Relaxed structures: Ia-3 Dy2O3(110) on Fm-3m CdF2(110)

1 cell of Dy2O3(110) on 4 of CdF2(110), with [1-11] along [1-1-1]; the film is strained by +1.8% and +1.8% in the plane and −1.3% along its normal. The learned potential PET-MAD placed the film on the substrate, for up to three pairs of terminations. DFT then relaxed up to 6 Å on each side of the interface, with the rest of the substrate held and the rest of the film rigid, and the same atoms of each slab alone.

The strained slab of Ia-3 Dy2O3(110) alone (40 Dy and 60 O atoms), relaxed in r2SCAN+rVV10:
100
Lattice="7.6063 5.3784 0 -7.6063 5.3784 0 0 0 30.24" pbc="T T F"
O 0.121 9.372 6.645
O -3.916 4.099 6.714
Dy -2.28 2.646 6.854
O 3.939 3.363 6.903
O -0.183 1.81 6.966
Dy 1.86 8.107 7.031
Dy 1.891 2.679 7.052
O 0.201 6.633 7.235
Dy -1.566 8.094 7.198
O 3.759 6.696 7.283
Dy -7.41 5.409 8.341
O 1.648 4.156 8.542
O -1.86 3.744 8.617
Dy 3.806 4.951 8.632
O -5.428 6.662 8.622
Dy -3.805 5.034 8.716
O -2.211 6.627 8.843
Dy -0.271 5.387 8.95
O 1.809 9.174 8.911
O -1.658 9.549 8.86
O -0.184 1.165 10.329
O 3.892 6.612 10.255
Dy 1.611 2.666 10.38
O 0.153 6.981 10.5
Dy -1.918 2.636 10.601
O 3.634 3.703 10.647
Dy -1.915 8.034 10.589
O -3.647 4.129 10.807
Dy 2.16 8.011 10.807
O -0.087 4.039 10.894
Dy 4.048 5.337 12.187
O -2.158 6.496 12.248
O 1.967 1.555 12.254
Dy -0.01 0.288 12.417
Dy -0.008 5.692 12.415
O -1.588 9.417 12.353
O 1.568 9.414 12.48
O -1.989 1.555 12.577
Dy -4.067 5.334 12.644
O 2.135 6.493 12.584
O 0.086 4.039 13.944
O 3.621 4.127 14.027
Dy -2.168 8.005 14.029
O -3.657 3.699 14.168
Dy 1.891 2.644 14.259
Dy 1.893 8.021 14.26
O -0.169 6.967 14.354
O 0.161 1.16 14.491
Dy -1.656 2.661 14.49
O -3.913 6.627 14.575
Dy 0.242 5.331 15.874
O -1.835 9.112 15.943
O 1.648 9.551 15.935
O 2.216 6.627 16.039
Dy -3.816 4.976 16.104
Dy 3.792 4.999 16.102
O 5.37 6.628 16.167
O 1.815 3.73 16.265
O -1.668 4.173 16.27
Dy 7.342 5.331 16.332
O -3.715 6.626 17.631
O -0.182 6.539 17.715
Dy 1.637 8.036 17.716
O 0.145 1.591 17.854
Dy -1.912 2.646 17.947
Dy -1.91 8.022 17.947
O -3.972 3.699 18.041
Dy 2.148 2.629 18.177
O 3.967 4.127 18.179
O -0.107 9.419 18.261
Dy -3.558 5.355 19.563
O 5.443 6.477 19.612
O 1.989 6.915 19.627
O -1.574 4.038 19.723
Dy 0.011 0.311 19.785
Dy -0.013 5.666 19.772
O 1.568 4.043 19.852
O -5.476 6.508 19.947
Dy 3.521 5.317 19.984
O -1.988 6.968 19.979
O -3.974 4.074 21.341
O 0.141 9.397 21.341
Dy -2.14 2.591 21.411
O 3.921 3.684 21.577
O -0.174 1.554 21.717
Dy 1.835 2.621 21.745
Dy 1.908 7.987 21.691
O 0.158 6.503 21.865
O 3.72 6.586 22.009
Dy -1.672 8.024 21.987
Dy -7.268 5.211 23.18
O -5.38 6.46 23.193
O -1.821 3.734 23.257
Dy 3.801 4.919 23.329
Dy -3.837 4.966 23.334
O 1.672 4.298 23.364
Dy -0.363 5.218 23.52
O -2.153 6.504 23.478
O 5.893 4.417 23.554
O 1.915 9.075 23.606

The interface (40 Cd, 40 Dy, 80 F and 60 O atoms), relaxed in r2SCAN+rVV10:
220
Lattice="7.6063 5.3784 0 -7.6063 5.3784 0 0 0 50.4" pbc="T T F"
F 0.003 1.417 7.263
F -3.805 3.964 7.256
F -0.002 3.964 7.256
F 3.801 3.964 7.256
F -3.8 6.795 7.263
F 0.003 6.795 7.263
F 3.806 6.795 7.263
F -0.002 9.342 7.256
Cd -1.9 2.69 7.453
Cd 1.903 2.69 7.453
Cd -1.9 8.069 7.453
Cd 1.903 8.069 7.453
Cd -3.804 5.378 9.104
Cd -0.001 5.378 9.104
Cd 3.802 5.378 9.104
Cd 7.605 5.378 9.104
F -5.707 4.059 9.239
F -1.903 4.059 9.239
F 1.9 4.058 9.239
F 5.703 4.059 9.239
F -5.705 6.697 9.236
F -1.901 6.697 9.236
F 1.902 6.697 9.236
F 5.705 6.697 9.236
F -0.001 1.342 11.084
Cd -1.903 2.689 11.12
Cd 1.901 2.689 11.12
F -3.805 4.034 11.084
F -0.002 4.034 11.084
F 3.801 4.033 11.084
F -3.804 6.721 11.084
F -0.001 6.721 11.084
F 3.802 6.721 11.084
Cd -1.903 8.067 11.12
Cd 1.9 8.067 11.12
F -0.002 9.412 11.084
Cd 0 0 12.985
F -1.902 1.345 12.985
F 1.902 1.345 12.985
F -5.705 4.034 12.985
F -1.902 4.034 12.985
F 1.902 4.034 12.985
F 5.705 4.034 12.985
Cd -3.803 5.378 12.985
Cd 0 5.378 12.985
Cd 3.803 5.378 12.985
F -1.902 6.723 12.985
F 1.902 6.723 12.985
F 0 1.345 14.887
Cd -1.902 2.689 14.887
Cd 1.902 2.689 14.887
F -3.803 4.034 14.887
F 0 4.034 14.887
F 3.803 4.034 14.887
F -3.803 6.723 14.887
F 0 6.723 14.887
F 3.803 6.723 14.887
Cd -1.902 8.068 14.887
Cd 1.902 8.068 14.887
F 0 9.412 14.887
Cd 0 0 16.788
F -1.902 1.345 16.788
F 1.902 1.345 16.788
F -5.705 4.034 16.788
F -1.902 4.034 16.788
F 1.902 4.034 16.788
F 5.705 4.034 16.788
Cd -3.803 5.378 16.788
Cd 0 5.378 16.788
Cd 3.803 5.378 16.788
F -1.902 6.723 16.788
F 1.902 6.723 16.788
F 0 1.345 18.69
Cd -1.902 2.689 18.69
Cd 1.902 2.689 18.69
F -3.803 4.034 18.69
F 0 4.034 18.69
F 3.803 4.034 18.69
F -3.803 6.723 18.69
F 0 6.723 18.69
F 3.803 6.723 18.69
Cd -1.902 8.068 18.69
Cd 1.902 8.068 18.69
F 0 9.412 18.69
F -1.892 6.698 20.538
F 1.894 6.721 20.541
Cd -0.009 0.007 20.612
F -1.886 1.335 20.584
F -5.694 4.048 20.615
F -1.871 4.017 20.599
F 1.893 4.022 20.598
F 5.681 4.033 20.583
Cd -3.787 5.378 20.62
Cd 0.008 5.369 20.583
Cd 3.793 5.386 20.564
F -5.722 6.704 20.557
F -0.004 6.737 22.415
F -3.811 6.789 22.4
F 3.771 6.783 22.389
Cd -1.932 8.043 22.419
Cd 1.883 8.093 22.416
F 0.037 1.346 22.506
Cd 1.907 2.638 22.491
Cd -1.862 2.688 22.49
F 3.738 4.072 22.5
F -0.114 9.443 22.548
F 0.05 4.04 22.559
F -3.649 4.104 22.596
F -1.911 6.64 24.22
F 1.837 6.656 24.248
Cd 3.78 5.401 24.266
F -5.595 6.577 24.323
F 5.67 6.708 24.261
F 1.925 9.252 24.282
Cd 0.004 5.342 24.397
F -2.076 9.285 24.496
Cd 0.012 10.711 24.518
F -1.724 3.922 24.663
F 1.902 3.874 24.664
Cd -3.76 5.212 24.651
O -0.121 1.517 26.202
O 3.794 6.35 26.172
Dy 1.906 7.746 26.236
Dy -1.645 7.894 26.16
Dy 1.931 2.26 26.346
O 0.191 9.243 26.308
Dy -2.153 2.497 26.417
O -4.047 3.807 26.434
O -0.053 6.374 26.356
O -3.599 6.803 26.405
O 1.996 3.912 27.772
Dy 7.35 5.324 27.888
O -2.128 9.176 27.893
O -1.704 4.222 27.983
Dy -3.752 5.259 28.083
Dy 3.771 5.325 28.134
O -5.823 6.345 28.207
Dy 0.259 5.276 28.309
O 2.037 6.819 28.317
O 5.588 6.7 28.38
Dy 2.171 2.599 29.735
O -4.029 3.763 29.782
O 0.072 9.59 29.789
Dy -1.891 2.977 29.926
O -3.465 6.688 29.889
O -0.33 6.689 29.989
Dy -1.909 8.318 29.965
O 0.255 3.774 30.101
O 3.706 4.199 30.126
Dy 1.64 7.996 30.168
O -1.801 1.318 31.466
O 1.735 1.407 31.55
Dy -4.054 5.285 31.552
O 2.063 6.357 31.69
Dy 0.006 5.3 31.782
Dy 0.004 10.681 31.782
O -2.055 4.246 31.876
Dy 4.064 5.319 32.013
O -1.726 9.197 32.013
O 1.806 9.285 32.097
Dy -1.644 2.61 33.397
O -3.722 6.391 33.465
O -0.238 6.831 33.458
Dy 1.905 2.278 33.625
O 0.33 3.906 33.562
Dy 1.904 7.634 33.626
O 3.484 3.907 33.69
O -0.071 1.01 33.788
O 4.052 6.83 33.793
Dy -2.151 7.989 33.855
O -2.068 3.818 35.238
Dy -0.249 5.315 35.239
O 2.005 9.283 35.154
O 5.865 4.249 35.377
Dy -3.796 5.301 35.469
Dy 3.808 5.304 35.47
O 1.748 6.357 35.564
Dy -7.344 5.287 35.699
O -5.526 6.784 35.701
O -1.994 6.698 35.784
O 3.563 3.776 37.146
Dy 2.161 7.995 37.085
O 0.08 4.213 37.152
Dy -1.896 2.946 37.314
O 4.132 6.696 37.251
Dy -1.894 8.349 37.312
O -0.318 1.315 37.377
Dy 1.653 2.613 37.541
O -3.875 4.212 37.474
O 0.248 9.151 37.481
O -1.823 6.699 38.834
Dy 3.542 5.29 38.931
O 1.735 6.787 38.919
Dy 0.009 5.299 39.138
O -5.54 6.354 39.086
O 5.548 4.263 39.228
Dy 0.007 10.689 39.151
O -1.725 3.824 39.411
Dy -3.524 5.326 39.357
O 1.802 3.886 39.485
O 3.888 6.444 40.827
Dy -1.647 8.046 40.795
O -0.247 1.452 40.878
O 0.306 9.284 40.895
Dy 1.899 7.691 41.027
Dy 1.891 2.238 41.115
O -4.086 3.936 41.125
O -0.061 6.397 41.121
O -3.555 6.819 41.194
Dy -2.102 2.687 41.403
O 5.505 3.907 42.519
O 1.954 3.957 42.492
Dy 7.268 5.368 42.559
Dy -3.793 5.341 42.702
Dy 3.838 5.379 42.722
O -1.728 4.473 42.806
Dy 0.373 5.294 42.893
O -5.839 6.016 42.859
O 1.999 6.748 43.028
O 5.583 6.647 43.093

The strained slab of Ia-3 Dy2O3(110) alone (40 Dy and 60 O atoms), relaxed in r2SCAN+rVV10:
100
Lattice="7.6063 5.3784 0 -7.6063 5.3784 0 0 0 30.24" pbc="T T F"
O 3.787 6.365 6.648
O -0.194 1.698 6.72
Dy -1.545 7.906 6.737
O 0.259 9.181 6.787
Dy 1.901 2.208 6.938
O -3.574 6.966 6.912
Dy 1.932 7.63 6.93
O -0.098 6.423 7.012
Dy -2.242 2.5 7.094
O -4.136 3.742 7.081
O 1.981 3.878 8.243
Dy 7.374 5.317 8.272
O -2.052 9.176 8.393
O -1.728 4.22 8.534
Dy -3.726 5.296 8.508
Dy 3.793 5.273 8.567
O -5.822 6.365 8.677
Dy 0.239 5.257 8.848
O 2.075 6.739 8.908
O 5.552 6.684 8.91
Dy 2.189 2.607 10.264
O -4.032 3.796 10.297
O 0.09 9.632 10.267
O -3.469 6.713 10.404
Dy -1.912 2.986 10.466
O -0.326 6.703 10.516
Dy -1.887 8.334 10.476
O 0.257 3.765 10.633
O 3.715 4.205 10.617
Dy 1.654 8.024 10.687
O -1.796 1.331 11.978
O 1.74 1.419 12.062
Dy -4.049 5.297 12.064
O 2.068 6.369 12.202
Dy 0.011 5.312 12.294
Dy 0.01 10.693 12.294
O -2.05 4.258 12.388
Dy 4.069 5.331 12.524
O -1.721 9.209 12.525
O 1.812 9.297 12.609
Dy -1.639 2.623 13.909
O -3.717 6.403 13.977
O -0.233 6.843 13.969
Dy 1.911 2.29 14.137
O 0.335 3.919 14.074
Dy 1.909 7.646 14.138
O 3.489 3.919 14.202
O -0.066 1.022 14.299
O 4.057 6.842 14.305
Dy -2.146 8.001 14.366
O -2.063 3.83 15.75
O 2.01 9.296 15.666
Dy -0.244 5.327 15.75
O 5.87 4.261 15.888
Dy -3.791 5.313 15.981
Dy 3.813 5.316 15.982
O 1.753 6.369 16.076
Dy -7.339 5.299 16.211
O -5.521 6.796 16.213
O -1.988 6.71 16.295
Dy 2.166 8.007 17.596
O 3.568 3.788 17.657
O 0.086 4.225 17.663
Dy -1.891 2.958 17.826
O 4.137 6.708 17.762
Dy -1.889 8.362 17.824
O -0.313 1.327 17.889
O -3.87 4.225 17.986
O 0.253 9.163 17.992
Dy 1.658 2.625 18.053
O -1.818 6.712 19.346
Dy 3.547 5.303 19.443
O 1.74 6.8 19.431
Dy 0.014 5.311 19.649
O -5.535 6.366 19.598
O 5.553 4.276 19.74
Dy 0.012 10.701 19.663
O -1.72 3.836 19.923
Dy -3.519 5.338 19.869
O 1.807 3.898 19.996
O 3.893 6.457 21.339
Dy -1.642 8.058 21.307
O -0.242 1.464 21.39
O 0.311 9.297 21.407
Dy 1.904 7.704 21.538
Dy 1.896 2.25 21.627
O -4.081 3.948 21.637
O -0.056 6.409 21.633
O -3.55 6.831 21.705
Dy -2.097 2.699 21.914
O 5.51 3.919 23.031
O 1.959 3.969 23.004
Dy 7.273 5.38 23.07
Dy -3.788 5.353 23.214
Dy 3.843 5.391 23.234
O -1.723 4.486 23.318
Dy 0.378 5.306 23.405
O -5.834 6.028 23.371
O 2.004 6.76 23.54
O 5.588 6.659 23.604
